Relaxed surfaces of Mg4MnO5 (I4/m)

Miller indices refer to the conventional cell with roughly a = 6.7 Å, c = 4.2 Å. A slab's termination, or an adsorbate's site, needn't be the most stable one. Unless it was free, the lattice is the bulk crystal's, which may come from another functional.

A (001) slab (40 Mg, 10 Mn and 50 O atoms), relaxed in r2SCAN+rVV10:
100
Lattice="6.709 0 0 -0.0001 13.418 0 0 0 22.7843" pbc="T T F"
O 0.001 0 7.088
Mn 3.355 3.355 7.092
O 0.001 6.709 7.088
Mn 3.355 10.064 7.092
Mg 2.013 0.678 7.186
O 4.049 1.304 7.153
Mg 6.032 2.012 7.187
O 1.304 2.661 7.152
O 5.406 4.048 7.153
Mg 0.679 4.697 7.186
O 2.662 5.405 7.152
Mg 4.698 6.031 7.186
Mg 2.013 7.387 7.186
O 4.049 8.013 7.153
Mg 6.032 8.721 7.187
O 1.304 9.37 7.152
O 5.406 10.757 7.153
Mg 0.679 11.406 7.186
O 2.662 12.115 7.152
Mg 4.698 12.74 7.186
Mn 0.001 0 9.256
O 2.062 0.701 9.28
Mg 4.033 1.344 9.268
O 6.008 2.062 9.28
Mg 1.344 2.676 9.268
O 3.355 3.355 9.253
Mg 5.365 4.033 9.268
O 0.701 4.647 9.28
Mg 2.676 5.365 9.268
O 4.647 6.008 9.28
Mn 0 6.709 9.256
O 2.062 7.41 9.28
Mg 4.033 8.053 9.268
O 6.008 8.771 9.28
Mg 1.344 9.385 9.268
O 3.355 10.064 9.253
Mg 5.365 10.742 9.268
O 0.701 11.356 9.28
Mg 2.676 12.074 9.268
O 4.647 12.717 9.28
O 0 0 11.392
Mg 2.017 0.679 11.392
O 4.057 1.295 11.392
Mg 6.03 2.017 11.392
O 1.295 2.652 11.392
Mn 3.354 3.355 11.392
O 5.414 4.057 11.392
Mg 0.679 4.692 11.392
O 2.652 5.414 11.392
Mg 4.692 6.03 11.392
O 0 6.709 11.392
Mg 2.017 7.388 11.392
O 4.057 8.004 11.392
Mg 6.03 8.726 11.392
O 1.295 9.361 11.392
Mn 3.354 10.064 11.392
O 5.414 10.766 11.392
Mg 0.679 11.401 11.392
O 2.652 12.123 11.392
Mg 4.692 12.739 11.392
Mn 6.708 0 13.528
O 2.062 0.701 13.504
Mg 4.032 1.344 13.516
O 6.007 2.062 13.504
Mg 1.343 2.676 13.516
O 3.354 3.354 13.531
Mg 5.365 4.033 13.516
O 0.701 4.647 13.504
Mg 2.676 5.365 13.516
O 4.646 6.008 13.504
Mn 6.708 6.709 13.528
O 2.062 7.41 13.504
Mg 4.032 8.053 13.516
O 6.007 8.771 13.504
Mg 1.343 9.385 13.516
O 3.354 10.063 13.531
Mg 5.365 10.742 13.516
O 0.701 11.356 13.504
Mg 2.675 12.074 13.516
O 4.646 12.717 13.504
Mg 2.011 0.678 15.598
O 4.047 1.304 15.632
Mg 6.03 2.012 15.598
O 1.303 2.661 15.632
O 5.405 4.048 15.632
Mg 0.677 4.697 15.598
O 2.66 5.405 15.631
Mg 4.696 6.031 15.598
Mg 2.011 7.387 15.598
O 4.047 8.013 15.632
Mg 6.03 8.721 15.598
O 1.303 9.37 15.632
O 5.405 10.757 15.632
Mg 0.677 11.406 15.598
O 2.66 12.114 15.631
Mg 4.695 12.74 15.598
O 6.708 0 15.696
Mn 3.353 3.354 15.692
O 6.708 6.709 15.696
Mn 3.353 10.063 15.692

A (310) slab (40 Mg, 10 Mn and 50 O atoms), relaxed in r2SCAN+rVV10:
100
Lattice="8.4641 0 0 2.1162 10.6079 0 0 0 22.9361" pbc="T T F"
O 4.233 8.497 7.139
O 8.465 8.497 7.139
O 2.116 2.068 7.195
Mg 4.232 2.094 7.238
O 6.348 2.068 7.195
Mg 8.464 2.094 7.238
Mn 2.117 4.238 7.154
O 4.233 4.244 7.198
Mn 6.349 4.238 7.154
O 8.465 4.244 7.198
O 2.117 6.419 7.23
O 6.349 6.419 7.23
Mg 2.117 8.505 7.243
Mg 6.349 8.505 7.243
O 2.116 10.595 7.247
O 6.348 10.595 7.247
Mg 4.233 6.384 7.252
Mg 8.465 6.384 7.252
Mg 4.232 10.597 7.269
Mg 8.465 10.597 7.269
Mg 2.116 2.138 9.327
O 4.232 2.136 9.287
Mg 6.348 2.138 9.327
O 8.464 2.136 9.287
Mg 4.232 4.232 9.335
Mg 8.464 4.232 9.335
Mg 2.116 6.344 9.326
O 4.232 6.304 9.331
Mg 6.349 6.344 9.326
O 8.464 6.304 9.331
Mn 4.232 8.484 9.34
Mn 8.465 8.484 9.34
Mg 4.232 0.013 9.352
Mg 8.464 0.013 9.352
O 2.116 0.063 9.369
O 6.348 0.063 9.369
O 2.116 4.226 9.376
O 6.348 4.226 9.376
O 2.116 8.49 9.351
O 6.348 8.49 9.351
O 2.116 6.379 11.402
O 6.348 6.379 11.402
O 2.116 2.122 11.468
Mn 4.232 2.122 11.468
O 6.348 2.122 11.468
Mn 8.464 2.122 11.468
Mg 2.116 4.254 11.467
O 4.232 4.305 11.476
Mg 6.348 4.254 11.467
O 8.464 4.305 11.476
Mg 4.232 6.375 11.454
Mg 8.464 6.375 11.454
Mg 2.116 8.476 11.482
O 4.232 8.472 11.534
Mg 6.348 8.476 11.482
O 8.464 8.472 11.534
O 2.116 10.546 11.46
O 6.348 10.546 11.46
Mg 4.232 10.597 11.47
Mg 8.464 10.597 11.47
O 2.116 0.017 13.56
Mg 4.232 0.011 13.601
O 6.348 0.017 13.56
Mg 8.464 0.011 13.601
Mg 2.116 2.105 13.609
O 4.232 2.107 13.649
Mg 6.348 2.105 13.609
O 8.464 2.107 13.649
O 2.116 4.181 13.567
Mg 4.232 4.23 13.584
O 6.348 4.181 13.567
Mg 8.464 4.23 13.584
Mn 2.116 6.367 13.596
O 4.232 6.361 13.585
Mn 6.348 6.367 13.596
O 8.464 6.361 13.585
O 2.116 8.547 13.605
Mg 4.232 8.507 13.61
O 6.348 8.547 13.605
Mg 8.464 8.507 13.61
O -0.001 -0.001 15.738
O 4.231 -0.001 15.738
Mg 4.232 2.149 15.698
Mg 8.464 2.149 15.698
O 2.116 2.175 15.741
O 6.348 2.175 15.741
Mg 2.116 4.254 15.668
O 4.232 4.256 15.689
Mg 6.348 4.254 15.668
O 8.464 4.256 15.689
Mg 4.232 6.345 15.693
Mg 8.464 6.345 15.693
O 4.232 8.432 15.706
O 8.464 8.432 15.706
Mg 2.116 8.467 15.684
Mg 6.348 8.467 15.684
Mn 2.116 0.005 15.782
Mn 6.348 0.005 15.782
O 2.116 6.354 15.798
O 6.348 6.354 15.798

A (310) slab (64 Mg, 16 Mn and 80 O atoms), relaxed in r2SCAN+rVV10 with the first 44 atoms held:
160
Lattice="8.4641 0 0 2.1162 10.6079 0 0 0 29.3008" pbc="T T F"
O 4.232 8.469 11.533
O 8.464 8.469 11.533
O 2.116 0.018 13.525
O 6.348 0.018 13.525
Mg 4.232 0.01 13.578
Mg 8.464 0.01 13.578
Mg 2.116 2.111 13.601
Mg 6.348 2.111 13.601
O 2.116 4.178 13.572
Mg 4.232 4.231 13.579
O 6.348 4.178 13.572
Mg 8.464 4.231 13.579
Mn 2.116 6.365 13.59
O 4.232 6.365 13.59
Mn 6.348 6.365 13.59
O 8.464 6.365 13.59
Mg 4.232 8.498 13.6
Mg 8.464 8.498 13.6
O 2.116 8.551 13.607
O 6.348 8.551 13.607
O 4.232 2.104 13.655
O 8.464 2.104 13.655
O 4.232 4.261 15.646
O 8.464 4.261 15.646
O 0 0 15.711
Mn 2.116 0 15.711
O 4.232 0 15.711
Mn 6.348 0 15.711
Mg 4.232 2.133 15.722
Mg 8.464 2.133 15.722
O 2.116 2.186 15.729
O 6.348 2.186 15.729
Mg 2.116 4.254 15.699
Mg 6.348 4.254 15.699
Mg 4.232 6.354 15.723
Mg 8.464 6.354 15.723
O 4.232 8.421 15.693
O 8.464 8.421 15.693
Mg 2.116 8.474 15.701
Mg 6.348 8.474 15.701
O 2.116 6.347 15.776
O 6.348 6.347 15.776
O 2.116 8.504 17.768
O 6.348 8.504 17.768
O 4.232 8.497 7.135
O 8.464 8.497 7.135
O 2.116 2.069 7.192
Mg 4.232 2.095 7.236
O 6.348 2.069 7.192
Mg 8.464 2.095 7.236
Mn 2.116 4.239 7.153
O 4.232 4.244 7.196
Mn 6.348 4.239 7.153
O 8.464 4.244 7.196
O 2.116 6.419 7.227
O 6.348 6.419 7.227
Mg 2.116 8.505 7.24
Mg 6.348 8.505 7.24
O 2.116 10.595 7.241
O 6.348 10.595 7.241
Mg 4.232 6.383 7.251
Mg 8.464 6.383 7.251
Mg 4.232 10.597 7.264
Mg 8.464 10.597 7.264
Mg 4.232 0.013 9.345
Mg 8.464 0.013 9.345
Mg 2.116 2.14 9.323
O 4.232 2.136 9.284
Mg 6.348 2.14 9.323
O 8.464 2.136 9.284
Mg 4.232 4.233 9.334
Mg 8.464 4.233 9.334
Mg 2.116 6.344 9.324
O 4.232 6.303 9.329
Mg 6.348 6.344 9.324
O 8.464 6.303 9.329
O 2.116 8.489 9.347
Mn 4.232 8.482 9.336
O 6.348 8.489 9.347
Mn 8.464 8.482 9.336
O 2.116 0.062 9.361
O 6.348 0.062 9.361
O 2.116 4.227 9.373
O 6.348 4.227 9.373
O 2.116 6.378 11.399
O 6.348 6.378 11.399
O 2.116 10.545 11.447
O 6.348 10.545 11.447
O 2.116 2.125 11.461
Mn 4.232 2.122 11.466
O 6.348 2.125 11.461
Mn 8.464 2.122 11.466
Mg 2.116 4.254 11.467
O 4.232 4.305 11.475
Mg 6.348 4.254 11.467
O 8.464 4.305 11.475
Mg 4.232 6.374 11.453
Mg 8.464 6.374 11.453
Mg 2.116 8.476 11.478
Mg 6.348 8.476 11.478
Mg 4.232 10.597 11.455
Mg 8.464 10.597 11.455
Mg 2.116 2.11 17.834
O 4.232 2.059 17.825
Mg 6.348 2.11 17.834
O 8.464 2.059 17.825
O 2.116 4.239 17.839
Mn 4.232 4.242 17.835
O 6.348 4.239 17.839
Mn 8.464 4.242 17.835
Mg 2.116 6.375 17.846
Mg 6.348 6.375 17.846
Mg 4.232 8.497 17.823
Mg 8.464 8.497 17.823
Mg 2.116 10.599 17.847
Mg 6.348 10.599 17.847
O 4.232 6.427 17.854
O 8.464 6.427 17.854
O 4.232 10.594 17.902
O 8.464 10.594 17.902
O 2.116 2.138 19.927
O 6.348 2.138 19.927
O 2.116 6.303 19.94
O 6.348 6.303 19.94
Mg 2.116 0.021 19.977
Mg 6.348 0.021 19.977
O 4.232 0.061 19.972
O 8.464 0.061 19.972
Mg 4.232 2.132 19.967
Mg 8.464 2.132 19.967
Mg 2.116 4.225 19.978
O 4.232 4.228 20.017
Mg 6.348 4.225 19.978
O 8.464 4.228 20.017
Mg 4.232 6.352 19.956
Mg 8.464 6.352 19.956
Mn 2.116 8.49 19.964
O 4.232 8.483 19.953
Mn 6.348 8.49 19.964
O 8.464 8.483 19.953
Mg 2.116 6.376 22.037
Mg 6.348 6.376 22.037
Mg 2.116 10.589 22.05
Mg 6.348 10.589 22.05
Mn 2.116 2.126 22.148
O 4.232 2.12 22.104
Mn 6.348 2.126 22.148
O 8.464 2.12 22.104
O 2.116 4.296 22.109
Mg 4.232 4.27 22.065
O 6.348 4.296 22.109
Mg 8.464 4.27 22.065
O 4.232 6.378 22.06
O 8.464 6.378 22.06
Mg 4.232 8.468 22.061
Mg 8.464 8.468 22.061
O 4.232 10.554 22.073
O 8.464 10.554 22.073
O 2.116 8.476 22.165
O 6.348 8.476 22.165

A (001) slab (64 Mg, 16 Mn and 80 O atoms), relaxed in r2SCAN+rVV10 with the first 40 atoms held:
160
Lattice="6.709 0 0 -0.0001 13.418 0 0 0 29.1324" pbc="T T F"
Mn 0 0 13.508
O 2.068 0.708 13.508
Mg 4.039 1.334 13.508
O 6.001 2.069 13.508
Mg 1.334 2.67 13.508
O 3.354 3.355 13.508
Mg 5.375 4.039 13.508
O 0.708 4.64 13.508
Mg 2.67 5.375 13.508
O 4.64 6.001 13.508
Mn 0 6.709 13.508
O 2.068 7.417 13.508
Mg 4.039 8.043 13.508
O 6.001 8.778 13.508
Mg 1.334 9.379 13.508
O 3.354 10.064 13.508
Mg 5.375 10.748 13.508
O 0.708 11.349 13.508
Mg 2.67 12.084 13.508
O 4.64 12.71 13.508
O 0 0 15.624
Mg 2.02 0.685 15.624
O 4.063 1.286 15.624
Mg 6.024 2.021 15.624
O 1.286 2.646 15.624
Mn 3.354 3.355 15.624
O 5.423 4.063 15.624
Mg 0.684 4.688 15.624
O 2.646 5.423 15.624
Mg 4.688 6.024 15.624
O 0 6.709 15.624
Mg 2.02 7.394 15.624
O 4.063 7.995 15.624
Mg 6.024 8.73 15.624
O 1.286 9.355 15.624
Mn 3.354 10.064 15.624
O 5.423 10.772 15.624
Mg 0.684 11.397 15.624
O 2.646 12.132 15.624
Mg 4.688 12.734 15.624
O 0 0 7.085
O 1.303 2.661 7.15
Mn 3.355 3.355 7.089
O 5.406 4.048 7.15
O 2.661 5.406 7.15
O 0 6.709 7.085
O 1.303 9.37 7.15
Mn 3.355 10.064 7.089
O 5.405 10.757 7.15
O 2.661 12.115 7.15
Mg 2.013 0.678 7.185
O 4.048 1.303 7.15
Mg 6.031 2.012 7.185
Mg 0.679 4.697 7.185
Mg 4.697 6.031 7.185
Mg 2.013 7.387 7.185
O 4.048 8.012 7.15
Mg 6.031 8.721 7.185
Mg 0.679 11.406 7.185
Mg 4.697 12.74 7.185
O 3.354 3.355 9.248
O 3.354 10.064 9.248
Mn 0 0 9.254
O 2.062 0.702 9.278
Mg 4.033 1.343 9.266
O 6.007 2.062 9.278
Mg 1.343 2.676 9.266
Mg 5.366 4.033 9.266
O 0.702 4.647 9.278
Mg 2.676 5.366 9.266
O 4.647 6.007 9.278
Mn 0 6.709 9.254
O 2.062 7.411 9.278
Mg 4.033 8.052 9.266
O 6.007 8.771 9.278
Mg 1.343 9.385 9.266
Mg 5.366 10.742 9.266
O 0.702 11.356 9.278
Mg 2.676 12.075 9.266
O 4.647 12.716 9.278
O 0 0 11.389
Mg 2.018 0.681 11.39
O 4.059 1.292 11.39
Mg 6.028 2.018 11.39
O 1.292 2.65 11.39
Mn 3.354 3.355 11.388
O 5.417 4.059 11.389
Mg 0.681 4.691 11.39
O 2.65 5.417 11.39
Mg 4.691 6.028 11.39
O 0 6.709 11.389
Mg 2.018 7.39 11.39
O 4.058 8.001 11.39
Mg 6.028 8.727 11.39
O 1.292 9.359 11.39
Mn 3.354 10.064 11.388
O 5.417 10.768 11.389
Mg 0.681 11.4 11.39
O 2.65 12.126 11.39
Mg 4.691 12.737 11.39
Mn 0 0 17.744
O 2.062 0.704 17.743
Mg 4.035 1.337 17.742
O 6.005 2.062 17.743
Mg 1.336 2.673 17.743
O 3.354 3.354 17.743
Mg 5.372 4.035 17.743
O 0.704 4.647 17.743
Mg 2.673 5.372 17.743
O 4.646 6.005 17.743
Mn 0 6.709 17.744
O 2.062 7.413 17.743
Mg 4.035 8.046 17.742
O 6.005 8.771 17.743
Mg 1.336 9.383 17.743
O 3.354 10.064 17.743
Mg 5.372 10.744 17.743
O 0.704 11.356 17.743
Mg 2.673 12.081 17.743
O 4.646 12.714 17.743
O 0 0 19.884
Mg 2.011 0.678 19.866
O 4.056 1.293 19.854
Mg 6.03 2.011 19.866
O 1.292 2.653 19.855
Mn 3.354 3.354 19.879
O 5.416 4.056 19.854
Mg 0.678 4.698 19.866
O 2.652 5.416 19.854
Mg 4.697 6.031 19.866
O 0 6.709 19.884
Mg 2.011 7.387 19.866
O 4.056 8.002 19.854
Mg 6.03 8.72 19.866
O 1.292 9.362 19.855
Mn 3.354 10.063 19.879
O 5.416 10.765 19.854
Mg 0.678 11.407 19.866
O 2.652 12.125 19.854
Mg 4.697 12.74 19.866
Mg 4.032 1.342 21.948
Mg 1.342 2.676 21.948
Mg 5.366 4.033 21.948
Mg 2.676 5.367 21.948
Mg 4.032 8.051 21.948
Mg 1.341 9.385 21.948
Mg 5.366 10.742 21.948
Mg 2.675 12.076 21.948
Mn -0.001 0 22.043
O 2.051 0.693 21.982
O 6.015 2.051 21.982
O 3.354 3.355 22.047
O 0.693 4.658 21.983
O 4.658 6.015 21.983
Mn -0.001 6.709 22.043
O 2.051 7.402 21.982
O 6.015 8.76 21.982
O 3.354 10.064 22.047
O 0.693 11.367 21.983
O 4.658 12.724 21.983
